Relaxed structures from a DFT study of the 180° domain wall on (10-10) in wurtzite Ga0.917Y0.083N

They can include metastable forms and reference structures, such as a clean host or a free molecule. Learned potentials proposed many of the starting structures, and made any amorphous part.

The alloy with the wall at one place (Ga99N108Y9), relaxed in r2SCAN+rVV10:
216
Lattice="10.4413 0 -0.015 0 9.687 0.0007 -0.036 1.6161 25.2468" pbc="T T T"
N 3.034 2.104 0.871
N 8.035 5.588 0.909
N 2.941 5.768 0.902
N 8.101 8.777 0.902
Ga 4.962 2.277 0.988
Ga 10.019 2.325 1.034
Ga 4.898 5.63 0.975
Ga 10.023 5.589 0.969
N 2.876 8.784 1.004
Ga 4.858 8.775 1.023
Ga 10.088 8.798 0.963
N 8.055 2.326 1.287
Y 2.313 3.924 1.833
Ga 7.47 7.198 1.842
Ga 7.475 0.604 1.912
N 0.302 0.716 1.873
Ga 2.251 0.672 1.857
N 5.527 0.677 1.921
N 0.12 3.975 1.876
N 5.432 3.97 1.895
Ga 7.438 4.042 1.922
N 0.259 7.186 1.886
Ga 2.221 7.222 1.88
N 5.526 7.191 1.908
N 8.22 0.444 3.66
N 2.828 0.719 3.746
Ga 10.128 0.654 3.717
Ga 10.056 4.025 3.735
N 8.133 4.189 3.707
N 2.881 7.185 3.742
Ga 4.84 7.174 3.741
N 8.107 7.196 3.686
Ga 10.058 7.19 3.732
Ga 4.784 0.702 3.751
Ga 4.813 3.984 3.802
N 2.886 3.971 3.959
N 5.309 2.337 4.646
Y 7.523 2.278 4.594
N 5.488 8.774 4.639
N 0.21 2.342 4.653
Ga 2.209 2.326 4.721
N 0.291 5.602 4.672
Ga 2.235 5.609 4.717
N 5.485 5.591 4.699
Ga 7.458 5.678 4.661
Ga 7.467 8.718 4.675
N 0.302 8.765 4.691
Ga 2.248 8.781 4.685
N 8.175 5.769 6.446
Ga 4.743 2.34 6.491
Ga 4.79 5.588 6.542
Ga 10.104 5.631 6.505
N 2.897 8.8 6.536
Ga 4.863 8.78 6.482
N 8.111 8.781 6.537
Ga 10.067 8.783 6.512
N 2.781 2.307 6.585
Ga 10.136 2.314 6.557
N 2.84 5.61 6.555
N 8.237 2.212 6.65
N 5.561 0.731 7.235
N 0.25 0.679 7.474
Ga 2.189 0.684 7.485
Ga 7.503 0.674 7.465
N 5.276 3.945 7.466
N 0.229 3.986 7.48
Ga 2.221 3.983 7.458
N 0.29 7.214 7.477
Ga 2.243 7.205 7.47
N 5.492 7.184 7.476
Ga 7.465 7.228 7.481
Y 7.497 4.012 7.579
Y 4.932 0.715 9.343
Ga 10.051 0.695 9.313
N 2.829 3.981 9.306
Ga 4.862 7.133 9.346
N 8.117 7.143 9.344
N 2.896 7.173 9.295
Ga 10.074 7.182 9.302
N 2.716 0.698 9.351
N 8.037 0.696 9.389
Ga 4.788 3.996 9.364
Ga 10.134 3.975 9.385
N 8.228 3.986 9.642
N 0.24 2.296 10.235
Ga 2.189 2.37 10.201
N 0.309 5.622 10.24
Ga 2.18 8.731 10.231
Ga 2.254 5.593 10.256
N 5.489 5.558 10.286
Ga 7.513 8.723 10.321
N 0.214 8.778 10.294
Ga 7.523 2.365 10.369
N 5.602 2.541 10.35
Ga 7.457 5.589 10.368
N 5.598 8.586 10.365
N 2.99 2.545 11.944
N 2.946 8.571 11.996
Ga 10.054 2.299 12.079
Ga 4.907 2.451 12.137
N 2.908 5.578 12.111
Ga 10.073 5.6 12.055
Ga 4.875 8.67 12.133
N 8.097 2.307 12.224
Ga 4.854 5.565 12.163
N 8.119 5.6 12.206
N 8.094 8.78 12.193
Ga 10.053 8.793 12.17
N 0.288 3.953 12.779
Ga 2.257 3.984 12.939
Ga 2.241 7.129 13.022
Y 2.465 10.423 13.04
N 5.349 10.397 13.018
N 5.532 3.993 13.092
Ga 7.5 3.963 13.063
N 5.488 7.139 13.089
N 0.255 7.168 13.055
Ga 7.467 7.178 13.097
N 0.179 10.413 13.085
Ga 7.437 10.388 13.064
N 2.409 3.901 14.892
Y 0.125 3.933 14.972
Ga 5.547 3.949 15.03
N 7.622 3.942 15.039
Ga 0.309 7.22 15.034
N 2.306 7.179 15.005
Ga 5.501 7.186 15.028
N 7.476 7.198 15.045
Ga 5.484 10.38 15.008
N 7.449 10.379 15.011
Ga 0.301 10.362 15.058
N 2.267 10.417 15.206
Ga 2.936 5.509 15.822
N 4.901 2.316 15.879
N 4.904 5.57 15.891
Ga 8.108 5.624 15.948
N 4.864 8.783 15.933
Ga 8.143 8.792 15.895
N 10.085 8.783 15.906
N 10.011 2.121 16.049
Ga 8.093 2.259 15.954
Ga 2.933 2.351 15.951
N 10.016 5.768 16.005
Ga 2.904 8.793 15.957
N 2.171 5.371 17.607
Ga 5.509 2.309 17.735
Ga 5.569 5.562 17.73
N 2.191 8.907 17.745
Ga 0.297 2.268 17.841
N 2.251 2.314 17.799
N 7.464 2.326 17.802
N 7.521 5.544 17.803
Ga 0.256 5.559 17.798
Ga 0.258 8.82 17.791
Ga 5.582 8.796 17.774
N 7.538 8.797 17.754
N 4.799 3.948 18.475
Ga 2.858 3.91 18.642
Ga 8.175 3.927 18.7
N 10.127 3.923 18.7
N 5.069 7.174 18.704
Ga 8.148 7.184 18.696
Ga 2.898 10.418 18.699
N 4.875 10.394 18.693
Ga 8.126 10.398 18.697
Y 2.853 7.112 18.762
N 10.152 7.183 18.759
N 10.075 10.385 18.761
N 7.534 7.195 20.54
N 7.473 10.388 20.52
Ga 0.305 3.947 20.591
Y 5.447 3.948 20.575
N 7.667 3.943 20.574
N 2.32 3.969 20.58
Ga 5.571 7.227 20.593
Ga 0.291 10.379 20.605
N 2.244 10.374 20.554
Ga 5.506 10.358 20.563
Ga 0.248 7.199 20.679
N 2.158 7.203 20.844
Ga 8.188 2.278 21.442
Ga 2.843 2.274 21.498
N 10.149 2.323 21.51
N 10.14 5.545 21.545
Ga 8.195 5.598 21.458
N 4.877 8.793 21.504
Ga 8.115 8.808 21.48
N 10.06 8.815 21.537
N 4.761 2.13 21.577
Ga 2.839 5.599 21.619
N 4.766 5.767 21.58
Ga 2.909 8.823 21.555
N 7.413 2.116 23.197
N 7.418 5.772 23.208
Ga 5.484 2.194 23.347
Ga 5.493 5.69 23.348
N 7.46 8.802 23.318
N 2.257 2.322 23.357
Ga 0.295 2.355 23.417
Ga 0.296 8.802 23.391
N 2.244 8.843 23.381
Ga 5.515 8.809 23.374
Ga 0.297 5.544 23.452
N 2.273 5.541 23.487
Ga 2.981 3.884 24.224
N 5.073 3.946 24.229
Ga 2.905 7.248 24.239
Ga 8.104 7.237 24.198
Ga 8.128 10.356 24.199
Y 7.812 3.942 24.321
N 10.113 3.942 24.325
N 4.886 7.227 24.282
N 10.097 7.193 24.257
Ga 2.869 10.415 24.298
N 4.852 10.368 24.323
N 10.113 10.411 24.254

The alloy with the wall at one place (Ga99N108Y9), relaxed in r2SCAN+rVV10:
216
Lattice="10.4413 0 0.0134 0 9.687 0.001 0.0328 1.6171 25.2564" pbc="T T T"
N 2.761 8.757 0.944
Y 10.344 8.791 0.939
Ga 4.889 2.349 0.996
N 8.124 2.334 1.007
N 2.907 2.359 0.998
Ga 10.115 2.371 1.033
Ga 4.911 5.537 0.994
Ga 10.12 5.516 1.036
N 8.143 5.552 0.983
Ga 4.853 8.786 0.992
N 8.052 8.785 0.952
N 2.962 5.56 1.179
N 5.512 0.727 1.831
Ga 7.468 0.707 1.844
Ga 2.317 0.743 1.887
N 0.31 3.942 1.916
N 5.55 3.938 1.894
Ga 7.491 3.944 1.869
Ga 2.272 3.959 1.933
N 5.512 7.161 1.852
Ga 7.48 7.178 1.851
N 0.389 0.926 2.039
N 0.384 6.971 2.031
Ga 2.311 7.124 2.007
N 3.016 0.499 3.658
Ga 4.938 0.673 3.681
N 8.091 0.728 3.717
N 8.086 3.953 3.725
N 2.981 4.078 3.724
Ga 4.897 7.15 3.713
N 8.148 7.146 3.717
Ga 10.034 0.763 3.805
Ga 4.908 3.979 3.753
Ga 10.045 3.955 3.783
Ga 10.095 7.114 3.814
N 2.938 7.178 3.84
N 5.636 8.758 4.455
Ga 7.546 8.771 4.609
Y 2.317 2.277 4.736
N 5.452 2.313 4.705
Ga 7.462 2.34 4.655
N 0.109 2.361 4.735
N 0.309 5.525 4.723
Ga 2.279 5.576 4.7
N 5.53 5.573 4.702
Ga 7.486 5.558 4.651
N 0.243 8.792 4.667
Ga 2.215 8.751 4.681
N 8.084 2.371 6.5
N 8.146 5.524 6.476
Y 4.943 8.791 6.54
N 8.07 8.789 6.539
Ga 10.032 2.366 6.594
Ga 4.881 5.524 6.576
Ga 10.097 5.534 6.563
N 2.908 5.553 6.559
N 2.722 8.813 6.566
Ga 10.082 8.793 6.563
Ga 4.912 2.369 6.655
N 2.978 2.332 6.829
Ga 7.481 3.964 7.447
Ga 7.515 7.084 7.436
N 0.276 7.16 7.449
N 0.269 0.738 7.457
Ga 7.504 0.794 7.455
N 0.294 3.952 7.505
Ga 2.263 3.977 7.54
N 5.535 3.969 7.508
Ga 2.225 7.158 7.457
Ga 2.226 0.716 7.57
N 5.585 0.874 7.646
N 5.582 6.996 7.607
N 8.206 0.929 9.221
N 8.213 6.958 9.207
Ga 10.113 0.799 9.319
N 8.136 3.958 9.292
Ga 10.124 7.086 9.313
N 2.891 7.165 9.306
N 2.875 0.696 9.431
N 2.931 3.996 9.358
Ga 4.876 3.958 9.366
Ga 10.083 3.966 9.371
Ga 4.871 7.157 9.42
Ga 4.867 0.739 9.457
N 0.285 2.361 10.225
Ga 2.263 2.4 10.205
Ga 7.499 2.396 10.186
Ga 7.475 5.51 10.187
Ga 2.198 8.728 10.204
N 0.112 8.789 10.222
N 5.506 2.371 10.286
N 0.321 5.547 10.264
N 5.488 5.546 10.285
Ga 2.301 5.57 10.265
N 5.464 8.784 10.318
Y 7.766 8.784 10.303
N 7.65 2.365 12.144
N 2.292 2.539 12.114
N 7.582 5.549 12.136
N 2.217 8.567 12.098
Ga 0.337 2.395 12.186
Ga 5.659 2.372 12.222
Ga 0.38 5.559 12.228
N 2.361 5.558 12.219
Ga 5.594 5.559 12.224
Ga 0.285 8.737 12.215
Ga 5.648 8.785 12.278
N 7.616 8.787 12.514
Ga 3.01 3.993 13.099
N 4.972 3.953 13.123
Ga 8.218 3.974 13.074
N 10.162 3.97 13.135
Ga 2.987 7.129 13.083
Ga 8.207 7.067 13.139
N 4.934 7.172 13.098
Y 2.917 10.391 13.065
N 5.112 10.442 13.095
N 10.251 10.424 13.145
Ga 8.245 10.502 13.148
N 10.157 7.139 13.165
N 7.548 0.97 14.932
N 7.58 3.973 14.918
N 7.459 6.903 14.886
Ga 5.626 3.949 14.967
Ga 0.395 3.957 14.969
N 2.352 3.954 14.961
Ga 5.55 7.108 14.951
Ga 0.454 7.161 14.988
N 2.412 7.177 14.976
Ga 5.625 10.496 14.961
Ga 0.415 10.428 15.051
N 2.341 10.428 15.189
Y 8.137 8.74 15.821
N 5.034 8.82 15.838
Ga 2.999 2.38 15.943
N 4.946 2.371 15.906
N 10.197 2.367 15.934
Ga 8.227 2.455 15.89
Ga 2.994 5.546 15.906
N 4.941 5.515 15.885
Ga 8.214 5.497 15.911
N 10.191 5.563 15.909
Ga 3.029 8.789 15.946
N 10.352 8.772 15.932
N 7.503 2.547 17.673
N 2.332 5.544 17.749
Ga 0.385 5.551 17.746
Ga 5.616 5.55 17.712
Ga 5.544 8.775 17.737
Ga 0.451 2.364 17.762
N 2.408 2.381 17.785
Ga 5.579 2.405 17.754
N 7.59 5.574 17.782
Ga 0.493 8.795 17.77
N 2.44 8.795 17.803
N 7.457 8.627 17.894
N 4.867 7.144 18.473
Ga 3.014 3.974 18.7
N 4.971 3.989 18.731
Ga 8.213 4.001 18.711
N 10.182 3.955 18.696
Ga 2.963 7.145 18.662
Ga 8.281 7.127 18.743
N 10.25 7.175 18.688
Ga 3.034 10.444 18.69
N 5.037 10.433 18.729
N 10.378 10.418 18.684
Y 8.162 10.463 18.797
N 2.347 3.924 20.517
Ga 0.394 3.95 20.523
Ga 0.415 7.158 20.544
Ga 0.448 10.432 20.542
N 2.394 10.464 20.525
Ga 5.615 3.916 20.599
N 7.591 3.936 20.588
N 7.774 7.149 20.62
N 2.427 7.165 20.581
Y 5.561 7.184 20.557
Ga 5.573 10.458 20.678
N 7.503 10.412 20.883
N 10.218 8.79 21.412
Ga 3.006 2.361 21.489
N 4.953 2.366 21.544
N 10.192 2.361 21.451
Ga 2.982 5.467 21.488
Ga 8.281 5.531 21.524
N 10.229 5.543 21.494
Ga 2.975 8.878 21.463
Ga 8.227 2.36 21.596
N 4.918 5.388 21.631
Ga 8.266 8.775 21.572
N 4.892 8.957 21.651
Ga 0.351 8.842 23.244
N 2.259 9.013 23.225
Ga 0.402 2.363 23.286
N 2.277 5.34 23.262
Ga 0.366 5.485 23.343
N 2.358 2.349 23.352
Ga 5.61 2.35 23.404
N 7.554 2.373 23.428
Ga 5.651 5.525 23.428
N 7.627 5.549 23.387
Ga 5.638 8.816 23.446
N 7.603 8.758 23.418
N 10.122 10.438 24.017
Ga 3.001 10.451 24.215
Ga 3.012 3.906 24.268
N 4.999 3.941 24.315
Ga 8.222 3.945 24.314
N 10.199 3.913 24.302
Y 2.809 7.189 24.274
N 5.097 7.163 24.301
Ga 8.247 7.162 24.291
N 10.324 7.184 24.279
N 4.979 10.428 24.311
Ga 8.187 10.419 24.254

The alloy with the wall at one place (Ga99N108Y9), relaxed in r2SCAN+rVV10:
216
Lattice="10.4413 0 0 0 9.687 0 0.0653 1.6198 25.2561" pbc="T T T"
N 2.754 8.758 0.94
Y 10.336 8.795 0.934
N 8.119 2.336 1.012
N 2.899 2.361 0.993
Ga 4.884 2.351 0.988
Ga 10.108 2.372 1.029
Ga 4.905 5.537 0.984
Ga 10.113 5.517 1.033
N 8.137 5.552 0.987
Ga 4.848 8.787 0.985
N 8.046 8.786 0.956
N 2.954 5.562 1.174
N 5.505 0.73 1.819
Ga 7.46 0.709 1.846
N 5.504 7.16 1.839
Ga 2.311 0.744 1.882
N 0.3 3.943 1.931
N 5.544 3.94 1.882
Ga 7.485 3.945 1.874
Ga 2.261 3.961 1.926
Ga 7.472 7.178 1.853
N 0.375 6.974 2.041
Ga 2.302 7.126 2.002
N 0.384 0.929 2.053
N 3.008 0.499 3.654
Ga 4.932 0.678 3.668
N 8.081 0.731 3.721
Ga 4.899 3.98 3.737
N 8.077 3.954 3.735
N 2.971 4.081 3.716
Ga 4.89 7.149 3.697
N 8.138 7.145 3.72
Ga 10.023 0.764 3.808
Ga 10.034 3.954 3.792
Ga 10.083 7.116 3.815
N 2.928 7.182 3.835
N 5.634 8.759 4.424
Ga 7.537 8.773 4.605
Y 2.293 2.28 4.716
N 5.444 2.32 4.685
Ga 7.453 2.34 4.659
N 0.292 5.53 4.742
Ga 2.257 5.577 4.682
N 5.519 5.571 4.682
Ga 7.473 5.56 4.652
N 0.223 8.795 4.687
Ga 2.188 8.754 4.662
N 0.09 2.357 4.762
N 8.083 2.366 6.514
Ga 4.851 5.515 6.549
N 8.142 5.532 6.487
N 2.891 5.555 6.536
N 2.684 8.816 6.55
Y 4.893 8.789 6.493
N 8.066 8.79 6.54
Ga 4.885 2.385 6.627
Ga 10.024 2.355 6.625
Ga 10.085 5.542 6.589
Ga 10.068 8.797 6.593
N 2.963 2.34 6.81
Ga 7.486 0.787 7.423
Ga 7.485 3.965 7.421
Ga 7.492 7.094 7.4
Ga 2.222 7.158 7.417
N 0.229 0.737 7.507
Ga 2.234 0.722 7.534
N 5.532 0.869 7.541
N 0.271 3.95 7.494
Ga 2.273 3.983 7.495
N 5.515 3.973 7.459
N 5.519 7.001 7.517
N 0.234 7.164 7.477
N 7.565 0.903 9.336
N 7.566 6.989 9.309
Ga 0.381 3.963 9.449
N 2.353 4.002 9.417
Ga 5.596 3.964 9.42
N 7.583 3.957 9.374
Ga 5.599 7.084 9.432
Ga 0.414 7.166 9.436
N 2.408 7.154 9.359
Ga 0.391 0.731 9.474
N 2.389 0.716 9.479
Ga 5.593 0.808 9.453
Ga 2.993 2.4 10.267
N 4.946 2.383 10.348
Ga 8.238 2.404 10.265
N 10.181 2.352 10.322
Ga 8.244 5.507 10.268
Ga 2.993 5.571 10.32
N 10.2 5.568 10.344
Ga 3.035 8.74 10.275
N 5.064 8.785 10.331
N 10.324 8.781 10.331
N 4.941 5.533 10.357
Y 8.129 8.783 10.36
N 7.633 2.369 12.13
N 2.28 2.553 12.058
N 7.584 5.549 12.111
N 2.335 8.589 12.078
Ga 0.363 2.405 12.17
Ga 5.67 2.37 12.171
Ga 0.404 5.562 12.201
N 2.355 5.567 12.18
Ga 5.623 5.553 12.183
Ga 0.408 8.734 12.193
Ga 5.635 8.787 12.272
N 7.568 8.787 12.506
Ga 3.006 3.998 13.09
N 4.982 3.95 13.107
Ga 8.218 3.974 13.091
N 10.171 3.975 13.126
Ga 3.006 7.123 13.1
Ga 8.221 7.076 13.135
N 4.954 7.154 13.095
N 10.19 7.155 13.142
Y 2.911 10.432 13.1
N 10.285 10.418 13.129
N 5.109 10.453 13.087
Ga 8.252 10.495 13.146
N 7.559 0.967 14.928
N 7.579 3.972 14.924
N 7.478 6.903 14.881
Ga 5.564 7.102 14.942
Ga 5.633 10.496 14.947
N 2.358 3.95 14.954
Ga 5.623 3.946 14.953
Ga 0.397 3.957 14.968
Ga 0.454 7.161 14.985
N 2.416 7.173 14.98
Ga 0.411 10.425 15.056
N 2.337 10.424 15.215
Y 8.137 8.739 15.831
N 5.045 8.818 15.832
N 4.95 2.368 15.902
N 10.199 2.368 15.925
Ga 8.231 2.453 15.893
Ga 3.001 5.542 15.907
N 4.948 5.513 15.881
Ga 8.222 5.496 15.913
N 10.196 5.561 15.899
N 10.351 8.768 15.924
Ga 3.004 2.38 15.951
Ga 3.037 8.783 15.951
N 7.505 2.544 17.673
Ga 0.388 5.549 17.748
N 2.335 5.54 17.748
Ga 5.618 5.548 17.709
Ga 5.545 8.773 17.735
Ga 0.453 2.363 17.764
N 2.41 2.382 17.79
Ga 5.581 2.403 17.751
N 7.593 5.574 17.782
Ga 0.495 8.793 17.772
N 2.443 8.791 17.807
N 7.457 8.626 17.902
N 4.868 7.141 18.47
Ga 3.017 3.974 18.703
N 4.974 3.987 18.729
Ga 8.215 3.999 18.712
N 10.183 3.954 18.685
Ga 2.965 7.141 18.663
Ga 8.283 7.125 18.747
N 10.252 7.173 18.679
Ga 3.035 10.443 18.691
N 5.038 10.432 18.726
N 10.38 10.416 18.673
Y 8.165 10.462 18.802
Ga 0.393 3.949 20.526
N 2.346 3.923 20.517
Ga 0.414 7.157 20.548
Ga 0.448 10.431 20.545
N 2.393 10.463 20.525
Ga 5.615 3.915 20.597
N 7.59 3.935 20.589
N 7.774 7.148 20.623
N 2.426 7.163 20.581
Y 5.561 7.183 20.554
Ga 5.571 10.457 20.677
N 7.501 10.411 20.886
N 10.191 2.36 21.441
N 10.216 8.789 21.402
Ga 3.004 2.36 21.489
N 4.951 2.366 21.542
Ga 2.981 5.467 21.488
Ga 8.28 5.53 21.527
N 10.227 5.542 21.484
Ga 2.973 8.877 21.461
Ga 8.226 2.36 21.599
N 4.917 5.387 21.626
Ga 8.264 8.774 21.575
N 4.891 8.956 21.647
Ga 0.347 8.842 23.248
N 2.255 9.013 23.222
N 2.354 2.348 23.349
Ga 0.399 2.362 23.291
N 2.272 5.338 23.261
Ga 0.362 5.484 23.348
Ga 5.607 2.35 23.401
N 7.552 2.373 23.431
Ga 5.648 5.525 23.424
N 7.625 5.548 23.39
Ga 5.635 8.815 23.443
N 7.6 8.758 23.421
N 10.119 10.438 24.01
Ga 2.996 10.451 24.212
Ga 3.007 3.905 24.264
N 4.993 3.941 24.309
Ga 8.219 3.945 24.319
N 10.196 3.912 24.296
Y 2.803 7.189 24.27
N 5.09 7.162 24.293
Ga 8.245 7.161 24.295
N 10.321 7.183 24.273
N 4.973 10.428 24.305
Ga 8.183 10.419 24.257

The alloy with the wall at one place (Ga99N108Y9), relaxed in r2SCAN+rVV10:
216
Lattice="10.4413 0 0 0 9.687 0 0.0653 1.6198 25.2561" pbc="T T T"
N 2.772 8.757 0.949
Y 10.354 8.792 0.934
Ga 4.901 2.348 0.998
N 8.134 2.335 1.012
N 2.918 2.359 1.003
Ga 10.124 2.372 1.028
Ga 4.923 5.538 0.995
Ga 10.129 5.516 1.032
N 8.153 5.552 0.99
Ga 4.864 8.786 0.993
N 8.063 8.786 0.959
N 2.973 5.561 1.183
N 5.524 0.727 1.832
Ga 2.328 0.743 1.892
Ga 7.48 0.707 1.851
N 0.32 3.943 1.927
N 5.562 3.938 1.892
Ga 7.503 3.945 1.877
Ga 2.282 3.96 1.936
N 5.523 7.162 1.853
Ga 7.491 7.178 1.859
N 0.4 0.927 2.049
N 0.394 6.972 2.041
Ga 2.321 7.125 2.012
N 3.029 0.498 3.661
Ga 4.951 0.673 3.682
N 8.103 0.729 3.725
Ga 4.921 3.979 3.747
N 8.099 3.954 3.735
N 2.994 4.08 3.725
N 8.16 7.147 3.725
Ga 4.909 7.151 3.712
Ga 10.046 0.763 3.803
Ga 10.057 3.955 3.783
Ga 10.107 7.115 3.813
N 2.951 7.18 3.842
N 5.648 8.758 4.457
Ga 7.559 8.773 4.619
Y 2.326 2.278 4.733
N 5.47 2.316 4.697
Ga 7.479 2.34 4.666
N 0.321 5.527 4.738
Ga 2.291 5.578 4.701
N 5.546 5.572 4.693
Ga 7.501 5.559 4.662
N 0.255 8.794 4.681
Ga 2.228 8.752 4.687
N 0.119 2.36 4.75
N 8.101 2.371 6.516
N 8.162 5.527 6.491
Y 4.954 8.791 6.538
N 8.083 8.791 6.547
Ga 4.929 2.375 6.635
Ga 10.047 2.363 6.599
Ga 4.892 5.521 6.556
Ga 10.111 5.537 6.569
N 2.92 5.557 6.553
N 2.732 8.815 6.57
Ga 10.093 8.796 6.565
N 2.995 2.332 6.821
N 0.275 0.737 7.489
Ga 7.536 0.793 7.476
N 0.31 3.95 7.522
Ga 2.281 3.979 7.538
N 5.552 3.973 7.494
Ga 7.501 3.965 7.463
Ga 7.54 7.088 7.454
N 0.278 7.166 7.474
Ga 2.227 7.159 7.462
Ga 2.232 0.721 7.573
N 5.612 0.884 7.621
N 5.603 6.984 7.586
N 8.224 6.992 9.241
N 8.235 0.904 9.257
N 2.935 4.006 9.348
Ga 4.892 3.968 9.338
N 8.151 3.96 9.31
Ga 10.145 7.12 9.338
N 2.876 7.154 9.3
N 2.868 0.714 9.423
Ga 4.849 0.766 9.394
Ga 10.153 0.779 9.357
Ga 10.111 3.96 9.373
Ga 4.852 7.124 9.364
Ga 2.278 2.409 10.245
Ga 7.506 2.393 10.22
Ga 7.49 5.518 10.228
N 5.412 8.784 10.226
N 0.326 2.365 10.307
N 5.548 2.37 10.268
N 5.525 5.547 10.305
N 0.336 5.553 10.303
Ga 2.287 5.569 10.29
Ga 2.228 8.736 10.251
N 0.209 8.788 10.317
Y 7.63 8.789 10.33
N 3.002 2.582 12.008
N 2.937 8.572 12.019
Ga 4.921 2.443 12.09
N 8.133 2.35 12.087
Ga 4.88 5.546 12.15
N 2.934 5.561 12.142
N 8.165 5.562 12.072
Ga 4.859 8.714 12.076
Ga 10.107 2.331 12.172
Ga 10.117 5.573 12.153
Ga 10.142 8.807 12.288
N 8.196 8.802 12.505
Ga 2.271 4.002 13.025
N 5.571 3.973 13.04
Ga 7.547 3.973 13.009
Ga 2.309 7.118 13.041
Ga 7.483 7.082 13.047
N 5.502 7.165 13.002
N 5.34 10.416 12.995
Ga 7.438 10.503 13.046
N 0.276 3.958 13.052
N 0.326 7.151 13.082
N 0.284 10.446 13.114
Y 2.573 10.431 13.086
N 7.424 0.986 14.931
N 7.461 6.919 14.931
Ga 0.355 3.949 15.013
N 2.335 3.948 14.998
Ga 5.627 3.948 14.991
N 7.615 3.98 14.952
Ga 5.52 7.117 14.972
Ga 0.453 7.152 15.043
N 2.433 7.169 15.015
Ga 5.499 10.487 14.99
Ga 0.444 10.434 15.072
N 2.39 10.427 15.267
Y 8.171 8.781 15.742
N 4.998 8.807 15.846
N 10.177 2.345 15.935
N 4.921 2.392 15.916
Ga 8.21 2.435 15.868
Ga 2.998 5.534 15.904
N 4.936 5.511 15.879
Ga 8.224 5.51 15.915
N 10.186 5.562 15.917
N 10.372 8.779 15.929
Ga 2.991 2.399 15.976
Ga 3.023 8.77 15.978
N 7.506 2.535 17.667
Ga 5.623 5.546 17.713
Ga 5.566 8.766 17.73
Ga 0.446 2.357 17.781
N 2.401 2.383 17.815
Ga 5.585 2.401 17.762
Ga 0.394 5.546 17.767
N 2.34 5.539 17.759
N 7.592 5.567 17.786
N 7.481 8.621 17.832
Ga 0.493 8.792 17.79
N 2.436 8.784 17.834
N 4.878 7.142 18.472
Ga 3.017 3.974 18.716
N 4.975 3.986 18.734
Ga 8.214 3.993 18.708
N 10.183 3.951 18.692
Ga 2.972 7.137 18.674
Ga 8.28 7.13 18.726
N 10.251 7.17 18.684
Ga 3.037 10.438 18.699
N 5.046 10.424 18.725
N 10.374 10.413 18.685
Y 8.158 10.446 18.786
Ga 0.398 3.948 20.533
N 2.35 3.924 20.531
N 2.399 10.462 20.535
Ga 5.622 3.914 20.603
N 7.596 3.934 20.589
Ga 0.42 7.156 20.552
N 2.435 7.159 20.593
Y 5.562 7.179 20.562
N 7.776 7.155 20.611
Ga 0.452 10.43 20.553
Ga 5.579 10.455 20.68
N 7.51 10.409 20.879
N 10.198 2.359 21.447
N 10.224 8.787 21.408
Ga 3.011 2.359 21.497
N 4.959 2.363 21.546
Ga 2.988 5.465 21.5
Ga 8.285 5.534 21.52
N 10.232 5.543 21.487
Ga 2.981 8.876 21.47
Ga 8.233 2.357 21.596
N 4.925 5.383 21.636
Ga 8.272 8.774 21.574
N 4.899 8.955 21.654
N 2.266 9.012 23.232
Ga 0.41 2.362 23.294
N 2.282 5.337 23.273
Ga 0.358 8.841 23.252
N 2.365 2.347 23.359
Ga 5.618 2.349 23.406
N 7.563 2.371 23.43
Ga 0.372 5.485 23.351
Ga 5.66 5.524 23.432
N 7.636 5.549 23.388
Ga 5.647 8.815 23.449
N 7.612 8.758 23.422
N 10.131 10.437 24.012
Ga 3.009 10.45 24.22
Ga 3.02 3.904 24.275
N 5.007 3.938 24.318
Ga 8.23 3.944 24.317
N 10.206 3.912 24.297
Y 2.818 7.188 24.279
N 5.105 7.162 24.302
Ga 8.256 7.161 24.296
N 10.332 7.183 24.275
N 4.987 10.427 24.313
Ga 8.196 10.418 24.259
